Relaxed point defects in Mg4CdS5 (R3m)

Each is one defect in a periodic cell, named by the atoms that it adds and removes. Nearby atoms may have rearranged, and its site needn't be the most stable one. Unless it was free, the lattice is the bulk crystal's, which may come from another functional.

One Cd vacancy (Cd15Mg64S80, charge -2), relaxed in r2SCAN:
159
Lattice="-16.1382 0 0 -8.0691 -13.9761 0 -8.0691 4.6587 16.4718" pbc="T T T"
S -20.165 -11.645 0.776
S -16.136 -11.649 0.791
S -12.111 -11.644 0.777
S -8.069 -11.649 0.773
S -18.151 -8.154 0.787
S -14.117 -8.154 0.792
S -10.084 -8.157 0.789
S -6.049 -8.157 0.786
S -16.134 -4.667 0.775
S -12.103 -4.658 0.789
S -8.067 -4.661 0.789
S -4.03 -4.66 0.786
S -14.12 -1.164 0.773
S -10.087 -1.165 0.788
S -6.047 -1.165 0.788
S -2.015 -1.166 0.772
Mg -24.208 -11.646 3.221
Mg -20.166 -11.643 3.215
Mg -16.138 -11.646 3.216
Mg -12.111 -11.644 3.216
Mg -22.185 -8.152 3.233
Mg -18.151 -8.155 3.213
Mg -14.122 -8.154 3.217
Mg -10.087 -8.152 3.235
Mg -20.171 -4.664 3.232
Mg -16.138 -4.667 3.215
Mg -12.103 -4.661 3.235
Mg -8.069 -4.659 3.24
Mg -18.156 -1.166 3.22
Mg -14.12 -1.165 3.221
Mg -10.085 -1.164 3.234
Mg -6.053 -1.165 3.235
S -22.19 -12.811 4.025
S -18.157 -12.812 4.04
S -14.12 -12.812 4.04
S -10.086 -12.812 4.026
S -20.17 -9.319 4.039
S -16.138 -9.318 4.038
S -12.102 -9.319 4.04
S -8.067 -9.322 4.031
S -18.152 -5.825 4.039
S -14.122 -5.822 4.04
S -10.086 -5.823 4.043
S -6.051 -5.824 4.042
S -16.138 -2.33 4.025
S -12.108 -2.326 4.032
S -8.069 -2.33 4.044
S -4.03 -2.33 4.031
Mg -24.206 -9.316 6.489
Mg -20.175 -9.313 6.49
Mg -16.136 -9.32 6.484
Mg -12.098 -9.313 6.492
Mg -22.204 -5.815 6.508
Mg -18.161 -5.824 6.49
Mg -14.113 -5.824 6.492
Mg -10.072 -5.816 6.51
Mg -20.174 -2.331 6.489
Mg -16.137 -2.334 6.48
Mg -12.103 -2.331 6.49
Mg -8.069 -2.347 6.51
Mg -18.157 1.165 6.481
Mg -14.116 1.166 6.481
Mg -10.083 1.158 6.492
Mg -6.054 1.157 6.492
S -26.223 -10.489 7.285
S -22.188 -10.488 7.285
S -18.155 -10.483 7.282
S -14.118 -10.485 7.284
S -24.206 -7.007 7.275
S -20.173 -6.987 7.287
S -16.138 -6.989 7.282
S -12.101 -6.988 7.29
S -22.173 -3.485 7.277
S -18.149 -3.492 7.284
S -14.126 -3.493 7.285
S -10.103 -3.485 7.276
S -20.166 0.002 7.285
S -16.136 -0.001 7.271
S -12.107 0.003 7.285
S -8.069 -0.003 7.291
Mg -18.157 -10.484 9.742
Mg -14.119 -10.485 9.743
Mg -16.138 -6.987 9.742
Mg -16.138 0 9.733
Mg -26.22 -10.461 9.752
Mg -22.19 -10.459 9.752
Mg -20.198 -6.973 9.757
Mg -12.077 -6.975 9.76
Mg -24.206 -6.907 9.776
Mg -22.26 -3.533 9.778
Mg -18.176 -3.504 9.751
Mg -14.101 -3.504 9.753
Mg -10.017 -3.536 9.777
Mg -20.189 -0.013 9.753
Mg -12.085 -0.014 9.753
Mg -8.068 -0.031 9.761
S -26.217 -8.155 10.521
S -22.194 -8.153 10.522
S -18.158 -8.152 10.507
S -14.119 -8.153 10.508
S -24.206 -4.659 10.512
S -20.174 -4.653 10.522
S -16.138 -4.655 10.506
S -12.103 -4.655 10.521
S -22.184 -1.168 10.523
S -18.149 -1.163 10.502
S -14.126 -1.162 10.502
S -10.089 -1.17 10.522
S -20.167 2.327 10.506
S -16.136 2.324 10.502
S -12.106 2.327 10.506
S -8.069 2.326 10.509
Cd -18.176 -8.14 13.065
Cd -14.097 -8.144 13.066
Cd -26.184 -7.991 13.102
Cd -22.221 -7.987 13.105
Cd -20.331 -4.708 13.103
Cd -16.139 -4.669 13.063
Cd -11.949 -4.715 13.103
Cd -22.306 -1.271 13.106
Cd -9.955 -1.281 13.103
Cd -18.174 -1.178 13.059
Cd -14.093 -1.179 13.059
Cd -20.175 2.336 13.063
Cd -12.091 2.334 13.064
Cd -8.067 2.303 13.067
Cd -16.133 2.356 13.059
S -28.209 -9.304 14.003
S -24.204 -9.312 14.02
S -20.202 -9.305 14.003
S -16.138 -9.318 13.999
S -18.183 -5.804 14.004
S -14.098 -5.807 14.004
S -26.035 -5.714 13.984
S -22.383 -5.708 13.985
S -24.198 -2.554 13.984
S -20.173 -2.332 14.021
S -16.135 -2.327 14.019
S -12.093 -2.336 14.017
S -22.182 1.135 14.005
S -10.087 1.128 14.003
S -18.148 1.163 14.019
S -14.121 1.161 14.019
Mg -28.236 -9.308 16.438
Mg -24.205 -9.3 16.447
Mg -20.175 -9.307 16.439
Mg -16.138 -9.319 16.438
Mg -26.206 -5.816 16.355
Mg -22.207 -5.814 16.355
Mg -18.168 -5.827 16.439
Mg -14.109 -5.828 16.44
Mg -24.203 -2.35 16.354
Mg -28.223 -2.341 16.444
Mg -20.187 -2.339 16.449
Mg -22.195 1.156 16.44
Mg -10.076 1.154 16.438
Mg -16.137 -2.336 16.458
Mg -18.157 1.165 16.458
Mg -14.115 1.165 16.458
